Relaxed surfaces of LaMnN2 (Pmmn)

Miller indices refer to the conventional cell with roughly a = 3.5 Å, b = 3.9 Å, c = 7.7 Å. A slab's termination, or an adsorbate's site, needn't be the most stable one. Unless it was free, the lattice is the bulk crystal's, which may come from another functional.

A (110) slab (8 La, 8 Mn and 16 N atoms, net moment 0.4 μB), relaxed in r2SCAN:
32
Lattice="5.2693 0 0 0 7.7736 0 0 0 26.1316" pbc="T T F"
N 5.214 3.418 8.203
La 0.877 1.25 9.04
Mn 0.841 4.517 9.249
N 0.987 6.434 9.185
La 3.463 6.434 9.164
N 3.555 1.104 9.25
Mn 3.699 3.119 9.264
N 2.018 3.458 10.258
N 4.652 4.447 10.52
N 0.66 1.158 11.646
La 3.245 1.282 11.723
Mn 0.604 3.212 11.693
N 3.232 6.609 11.677
Mn 3.298 4.568 11.845
La 0.625 6.45 11.765
N 4.396 3.373 13.095
N 1.762 4.421 13.065
Mn 2.865 3.198 14.27
La 0.281 1.32 14.356
Mn 0.296 4.552 14.424
La 2.932 6.484 14.392
N 2.951 1.17 14.464
N 0.253 6.609 14.496
N 1.517 3.347 15.606
N 4.18 4.325 15.885
N 5.206 1.341 16.95
Mn 0.102 3.249 16.888
Mn 2.501 4.664 16.875
N 2.63 6.673 16.879
La 2.726 1.33 16.957
La 0.043 6.515 17.081
N 0.996 4.345 17.944

A (110) slab (8 La, 8 Mn and 16 N atoms), relaxed in r2SCAN:
32
Lattice="5.2693 0 0 0 7.7736 0 0 0 26.1316" pbc="T T F"
N 5.199 3.339 8.227
La 0.913 1.285 9.039
Mn 0.836 4.588 9.229
N 1.004 6.519 9.188
La 3.463 6.5 9.164
N 3.577 1.102 9.264
Mn 3.734 3.081 9.338
N 2.045 3.417 10.347
N 4.662 4.45 10.566
N 0.649 1.191 11.711
Mn 0.56 3.222 11.701
N 3.214 6.608 11.68
La 3.214 1.301 11.776
Mn 3.209 4.568 11.776
La 0.597 6.471 11.765
N 4.421 3.356 13.059
N 1.764 4.416 13.073
La 0.318 1.303 14.367
Mn 2.975 3.205 14.355
Mn 0.354 4.551 14.43
La 2.97 6.472 14.356
N 0.266 6.582 14.42
N 2.969 1.166 14.451
N 1.523 3.324 15.567
N 4.14 4.357 15.785
Mn 2.451 4.692 16.795
N 5.18 1.255 16.943
Mn 0.079 3.185 16.904
N 2.608 6.671 16.869
La 2.722 1.273 16.968
La 0.003 6.489 17.092
N 0.985 4.435 17.906

A (110) slab with O added as an adsorbate (16 La, 16 Mn, 32 N and 1 O atoms, net moment 2 μB), relaxed in r2SCAN with the first 34 atoms held:
65
Lattice="5.2693 7.7736 0 -5.2693 7.7736 0 0 0 26.1316" pbc="T T F"
N -0.07 3.339 6.977
N -0.07 11.113 6.977
La -4.356 9.058 7.789
La 0.913 9.058 7.789
N -4.265 6.519 7.938
La -1.806 6.5 7.914
N 1.004 6.519 7.938
La 3.463 6.5 7.914
Mn 0.836 4.588 7.979
N -1.693 8.876 8.014
N 3.577 8.876 8.014
Mn 0.836 12.362 7.979
Mn -1.535 3.081 8.088
Mn -1.535 10.855 8.088
N 2.045 3.417 9.097
N 2.045 11.191 9.097
N -0.607 4.45 9.316
N -0.607 12.224 9.316
N -2.055 6.608 10.43
N 3.214 6.608 10.43
N 0.649 1.191 10.461
Mn 0.56 3.222 10.451
Mn -2.06 4.568 10.526
La 0.597 6.471 10.515
N 0.649 8.965 10.461
La -2.055 9.074 10.526
La 3.214 9.074 10.526
Mn 0.56 10.996 10.451
Mn -2.06 12.342 10.526
La 0.597 14.244 10.515
N -0.849 3.356 11.809
N 1.764 4.416 11.823
N -0.849 11.13 11.809
N 1.764 12.19 11.823
La 0.318 1.313 13.118
La 2.961 6.498 13.114
La 0.318 9.078 13.112
Mn -2.33 10.971 13.09
Mn 2.974 10.976 13.101
Mn 0.356 4.6 13.162
La -2.316 6.442 13.191
N 0.299 6.625 13.156
N -2.295 8.936 13.237
N 2.961 8.964 13.184
Mn 0.333 12.293 13.153
N 0.269 14.334 13.229
N 1.46 3.311 14.334
N 1.539 11.146 14.319
N -1.039 4.489 14.506
N -1.127 12.002 14.539
Mn 2.436 4.644 15.503
N 0.049 1.227 15.644
N 2.642 6.596 15.604
Mn 0.162 11.012 15.607
Mn -0.038 3.207 15.672
N -2.668 6.665 15.677
La -2.584 9.083 15.74
N -0.027 9.158 15.744
Mn -2.644 4.609 15.801
La 2.734 9.074 15.82
La 0.064 14.274 15.804
La 0.057 6.508 15.872
N 1.003 4.433 16.623
O -1.613 3.21 16.696
N 0.955 12.084 16.692

A (110) slab (16 La, 16 Mn and 32 N atoms), relaxed in r2SCAN with the first 34 atoms held:
64
Lattice="5.2693 7.7736 0 -5.2693 7.7736 0 0 0 26.1316" pbc="T T F"
N -0.07 3.339 6.977
N -0.07 11.113 6.977
La -4.356 9.058 7.789
La 0.913 9.058 7.789
N -4.265 6.519 7.938
La -1.806 6.5 7.914
N 1.004 6.519 7.938
La 3.463 6.5 7.914
Mn 0.836 4.588 7.979
N -1.693 8.876 8.014
N 3.577 8.876 8.014
Mn 0.836 12.362 7.979
Mn -1.535 3.081 8.088
Mn -1.535 10.855 8.088
N 2.045 3.417 9.097
N 2.045 11.191 9.097
N -0.607 4.45 9.316
N -0.607 12.224 9.316
N -2.055 6.608 10.43
N 3.214 6.608 10.43
N 0.649 1.191 10.461
Mn 0.56 3.222 10.451
Mn -2.06 4.568 10.526
La 0.597 6.471 10.515
N 0.649 8.965 10.461
La -2.055 9.074 10.526
La 3.214 9.074 10.526
Mn 0.56 10.996 10.451
Mn -2.06 12.342 10.526
La 0.597 14.244 10.515
N -0.849 3.356 11.809
N 1.764 4.416 11.823
N -0.849 11.13 11.809
N 1.764 12.19 11.823
La 0.317 1.303 13.115
La -2.299 6.472 13.105
La 2.969 6.472 13.105
La 0.318 9.076 13.115
Mn -2.294 10.979 13.106
Mn 2.975 10.979 13.106
Mn 0.355 4.551 13.181
N 0.265 6.584 13.168
N -2.301 8.94 13.202
N 2.968 8.94 13.201
Mn 0.354 12.326 13.181
N 0.265 14.357 13.168
N 1.521 3.324 14.316
N 1.521 11.096 14.315
N -1.132 4.36 14.533
N -1.132 12.136 14.533
Mn -2.824 4.694 15.541
Mn 2.448 4.693 15.542
N -2.665 6.671 15.617
N 2.604 6.672 15.618
N -0.092 1.257 15.693
Mn 0.076 3.185 15.653
La -2.552 9.046 15.717
N -0.092 9.031 15.695
La 2.718 9.047 15.717
Mn 0.075 10.957 15.652
La 0 6.488 15.841
La -0.002 14.262 15.842
N 0.983 4.436 16.654
N 0.983 12.208 16.653
